Relaxed structures from a DFT study of ethylene glycol adsorbed on α-cristobalite SiO2(101) with 4.9 single silanols per nm²

They can include metastable forms and reference structures, such as a clean host or a free molecule. Learned potentials proposed many of the starting structures, and made any amorphous part.

A slab (C2H22O66Si32), relaxed in r2SCAN+rVV10 with the first 40 atoms held:
122
Lattice="12.8567 0 0 -2.0524 12.6918 0 0 0 29" pbc="T T F"
H 7.08 2.814 5
H 3.353 5.987 5
H -0.375 9.16 5
H 8.755 12.333 5
H 1.73 0.184 5.474
H 10.859 3.357 5.474
H 7.132 6.53 5.474
H 3.405 9.703 5.474
O 5.86 1.102 6.332
O 2.133 4.275 6.332
O 11.262 7.448 6.332
O 7.535 10.621 6.332
Si 6.589 2.542 6.355
Si 2.862 5.715 6.355
Si -0.866 8.888 6.355
Si 8.264 12.061 6.355
Si 2.254 0.294 6.843
O 9.267 0.518 6.773
Si 11.383 3.467 6.843
O 5.539 3.691 6.773
Si 7.656 6.64 6.843
O 1.812 6.864 6.773
Si 3.929 9.813 6.843
O 10.941 10.037 6.773
O 0 2.816 6.898
O 9.129 5.989 6.898
O 5.402 9.162 6.898
O 1.675 12.335 6.898
Si 5.232 0.017 7.345
O 2.383 1.84 7.29
Si 1.505 3.19 7.345
O 11.512 5.013 7.29
Si 10.634 6.363 7.345
O 7.785 8.186 7.29
Si 6.907 9.536 7.345
O 4.058 11.358 7.29
O 7.806 2.577 7.414
O 4.078 5.75 7.414
O 0.351 8.923 7.414
O 9.48 12.096 7.414
Si 1.642 8.062 7.848
Si 10.785 11.242 7.843
Si 9.106 1.717 7.851
O 10.405 2.676 7.864
Si 5.376 4.892 7.856
O 6.681 5.845 7.865
O 2.954 9.009 7.867
O -0.774 12.199 7.861
O 5.285 0.655 8.825
O 1.56 3.846 8.814
O 10.619 6.992 8.837
O 6.93 10.141 8.845
O 8.929 1.123 9.344
O 1.353 7.48 9.323
O 10.631 10.664 9.339
O 5.186 4.325 9.359
O 0.096 2.159 10.174
Si 0.894 3.565 10.248
O 1.877 11.6 10.222
Si 4.656 0.354 10.275
O 9.242 5.343 10.341
Si 10.033 6.758 10.321
O 5.581 8.449 10.341
Si 6.324 9.883 10.318
O 3.596 1.52 10.632
O -0.13 4.754 10.605
O 9.039 7.956 10.748
O 5.292 11.072 10.683
O 3.418 6.947 10.817
Si 1.952 7.614 10.819
Si -1.688 10.905 10.848
Si 9.442 1.317 10.868
Si 5.666 4.488 10.897
O 10.924 0.715 11.084
O 7.148 3.876 11.101
O -0.231 10.261 11.081
O 9.544 2.885 11.244
O 2.115 9.165 11.241
O -1.556 12.473 11.206
Si 12.464 1.121 11.322
O 5.817 0.39 11.401
O 2.053 3.539 11.376
Si 8.687 4.241 11.391
O 5.765 6.032 11.361
O 11.241 6.772 11.393
Si 4.876 7.392 11.355
O 7.503 9.941 11.427
Si 1.327 10.567 11.351
O 8.421 0.524 11.838
Si 3.362 2.668 11.75
O 4.641 3.654 11.834
Si -0.329 5.871 11.762
O 0.973 6.827 11.842
Si 8.871 9.158 11.823
O 10.109 10.185 11.816
Si 5.084 12.231 11.798
O -0.186 1.822 12.782
O 4.671 8.004 12.823
O 1.55 11.243 12.818
O 8.823 4.816 12.917
H 0.713 1.768 13.137
O 3 1.971 13.179
H 9.726 4.938 13.242
O -0.69 5.14 13.171
H 2.445 11.174 13.178
H 3.366 1.094 13.34
H -0.383 4.232 13.28
H 5.343 8.527 13.313
O 4.742 11.603 13.255
O 8.751 8.683 13.359
H 8.43 7.808 13.692
H 5.336 10.967 13.68
H 7.245 9.301 14.011
H 7.674 5.856 14.148
O 6.346 9.312 14.406
H 5.613 6.712 14.633
O 7.696 6.699 14.625
C 6.453 6.999 15.268
C 6.398 8.481 15.579
H 6.387 6.452 16.216
H 5.493 8.687 16.15
H 7.265 8.769 16.18

A slab (C2H22O66Si32), relaxed in r2SCAN+rVV10 with the first 40 atoms held:
122
Lattice="12.8567 0 0 -2.0524 12.6918 0 0 0 29" pbc="T T F"
H 7.08 2.814 5
H 3.353 5.987 5
H -0.375 9.16 5
H 8.755 12.333 5
H 1.73 0.184 5.474
H 10.859 3.357 5.474
H 7.132 6.53 5.474
H 3.405 9.703 5.474
O 5.86 1.102 6.332
O 2.133 4.275 6.332
O 11.262 7.448 6.332
O 7.535 10.621 6.332
Si 6.589 2.542 6.355
Si 2.862 5.715 6.355
Si -0.866 8.888 6.355
Si 8.264 12.061 6.355
Si 2.254 0.294 6.843
O 9.267 0.518 6.773
Si 11.383 3.467 6.843
O 5.539 3.691 6.773
Si 7.656 6.64 6.843
O 1.812 6.864 6.773
Si 3.929 9.813 6.843
O 10.941 10.037 6.773
O 0 2.816 6.898
O 9.129 5.989 6.898
O 5.402 9.162 6.898
O 1.675 12.335 6.898
Si 5.232 0.017 7.345
O 2.383 1.84 7.29
Si 1.505 3.19 7.345
O 11.512 5.013 7.29
Si 10.634 6.363 7.345
O 7.785 8.186 7.29
Si 6.907 9.536 7.345
O 4.058 11.358 7.29
O 7.806 2.577 7.414
O 4.078 5.75 7.414
O 0.351 8.923 7.414
O 9.48 12.096 7.414
Si 9.098 1.718 7.842
Si 5.376 4.893 7.849
Si 1.654 8.068 7.848
O 10.409 2.663 7.871
O 6.682 5.844 7.864
O 2.954 9.025 7.861
Si 10.778 11.236 7.852
O -0.777 12.194 7.865
O 5.278 0.661 8.823
O 10.694 6.982 8.834
O 6.974 10.19 8.815
O 1.483 3.782 8.855
O 8.826 1.132 9.325
O 5.162 4.329 9.346
O 1.5 7.493 9.345
O 10.58 10.645 9.343
O 5.601 8.441 10.186
O 1.788 11.689 10.233
Si 4.644 0.399 10.28
O 9.341 5.251 10.252
Si 10.087 6.688 10.297
Si 6.342 9.875 10.256
O 0.151 2.161 10.45
Si 0.943 3.575 10.368
O 9.023 7.859 10.643
O 5.285 11.04 10.62
O 3.65 1.603 10.659
Si 9.412 1.268 10.817
Si 5.742 4.499 10.848
O -0.057 4.773 10.78
O 10.877 0.599 10.874
O 7.214 3.847 10.937
Si 2.033 7.725 10.858
Si 11.106 10.803 10.866
O -0.266 10.2 11.03
O 3.503 7.091 11.07
O 2.169 9.295 11.219
O 9.561 2.806 11.286
Si 8.734 4.207 11.334
O 5.887 6.055 11.266
Si 5.051 7.433 11.338
Si 1.259 10.623 11.337
O -1.655 12.361 11.289
O 5.834 0.365 11.382
Si 12.364 1.012 11.372
O 2.172 3.595 11.41
O 11.239 6.736 11.425
O 7.509 9.901 11.376
O 8.431 0.458 11.841
Si 3.482 2.736 11.812
O 0.99 7 11.834
Si 8.808 9.011 11.757
O 10.093 9.991 11.833
Si 5.074 12.171 11.752
O 4.757 3.726 11.858
Si -0.251 5.97 11.871
O 8.857 4.852 12.815
O 5.258 8.162 12.786
O 1.352 11.286 12.82
O 12.289 1.546 12.912
H 6.152 8.102 13.151
O 8.434 8.329 13.189
H 2.228 11.363 13.214
O 4.819 11.478 13.2
O 3.362 2.066 13.277
H 4.99 10.53 13.259
H 2.882 1.237 13.352
H 9.506 4.385 13.384
O -0.314 5.481 13.396
H 8.829 7.47 13.375
H 11.656 1.025 13.458
H 11.299 2.898 13.536
H 9.483 0.291 13.576
H 11.888 4.857 13.743
O 10.789 3.49 14.13
O 10.121 0.634 14.218
H 8.608 2.04 14.47
C 9.472 1.637 15.008
C 10.453 2.745 15.307
H 11.365 2.335 15.753
H 9.124 1.196 15.949
H 10.01 3.45 16.01

A slab (C2H22O66Si32), relaxed in r2SCAN+rVV10 with the first 40 atoms held:
122
Lattice="12.8567 0 0 -2.0524 12.6918 0 0 0 29" pbc="T T F"
H 7.08 2.814 5
H 3.353 5.987 5
H -0.375 9.16 5
H 8.755 12.333 5
H 1.73 0.184 5.474
H 10.859 3.357 5.474
H 7.132 6.53 5.474
H 3.405 9.703 5.474
O 5.86 1.102 6.332
O 2.133 4.275 6.332
O 11.262 7.448 6.332
O 7.535 10.621 6.332
Si 6.589 2.542 6.355
Si 2.862 5.715 6.355
Si -0.866 8.888 6.355
Si 8.264 12.061 6.355
Si 2.254 0.294 6.843
O 9.267 0.518 6.773
Si 11.383 3.467 6.843
O 5.539 3.691 6.773
Si 7.656 6.64 6.843
O 1.812 6.864 6.773
Si 3.929 9.813 6.843
O 10.941 10.037 6.773
O 0 2.816 6.898
O 9.129 5.989 6.898
O 5.402 9.162 6.898
O 1.675 12.335 6.898
Si 5.232 0.017 7.345
O 2.383 1.84 7.29
Si 1.505 3.19 7.345
O 11.512 5.013 7.29
Si 10.634 6.363 7.345
O 7.785 8.186 7.29
Si 6.907 9.536 7.345
O 4.058 11.358 7.29
O 7.806 2.577 7.414
O 4.078 5.75 7.414
O 0.351 8.923 7.414
O 9.48 12.096 7.414
Si 9.109 1.722 7.847
Si 1.643 8.063 7.847
O 10.408 2.679 7.862
Si 5.378 4.891 7.853
O 6.678 5.85 7.863
O 2.954 9.01 7.868
Si 10.781 11.237 7.853
O -0.774 12.193 7.864
O 5.251 0.618 8.841
O 1.554 3.843 8.817
O 10.655 7.023 8.818
O 6.916 10.151 8.842
O 8.947 1.151 9.346
O 5.204 4.304 9.349
O 1.365 7.482 9.326
O 10.597 10.666 9.354
O 0.166 2.114 10.203
O 9.205 5.352 10.209
Si 4.633 0.377 10.311
Si 0.902 3.554 10.257
Si 10.008 6.755 10.265
O 5.488 8.536 10.342
Si 6.285 9.946 10.312
O 1.82 11.643 10.355
O 3.599 1.581 10.63
O -0.16 4.718 10.603
O 8.996 7.949 10.659
O 5.308 11.174 10.675
Si 1.919 7.617 10.837
Si 9.463 1.388 10.863
Si 5.688 4.512 10.882
O 3.389 6.952 10.893
Si -1.731 10.849 10.876
O 10.93 0.762 11.098
O 7.168 3.914 11.126
O -0.268 10.209 11.073
O 9.584 2.958 11.225
O 5.788 6.081 11.255
Si 4.871 7.409 11.33
O 2.086 9.158 11.284
O -1.609 12.409 11.278
O 5.814 0.464 11.41
Si 12.481 1.104 11.354
O 2.059 3.588 11.387
Si 8.712 4.309 11.352
O 11.181 6.74 11.378
O 7.469 9.949 11.422
Si 1.275 10.554 11.435
Si -0.376 5.849 11.743
O 8.421 0.64 11.831
Si 3.377 2.723 11.756
O 4.651 3.716 11.836
O 0.916 6.817 11.827
Si 8.797 9.099 11.778
O 10.072 10.085 11.841
Si 5.098 12.332 11.802
O -0.159 1.817 12.808
O 8.937 5.004 12.814
O 4.78 7.97 12.847
O 1.471 11.148 12.924
H 9.846 4.966 13.146
H 0.744 1.771 13.155
O 3.019 2.028 13.187
O -0.744 5.128 13.158
O 8.52 8.424 13.245
H 5.469 8.564 13.214
H -0.416 4.229 13.284
H 8.706 7.48 13.316
O 4.856 11.727 13.271
H 3.466 1.203 13.402
H 2.051 10.643 13.533
H 5.497 11.098 13.639
H 3.576 8.928 13.861
H 7.015 9.209 14.426
O 6.122 9.591 14.421
O 3.112 9.483 14.512
H 5.212 8.079 15.525
H 4.159 10.948 15.511
C 5.342 9.165 15.561
C 4.001 9.866 15.557
H 5.869 9.434 16.481
H 3.517 9.633 16.511
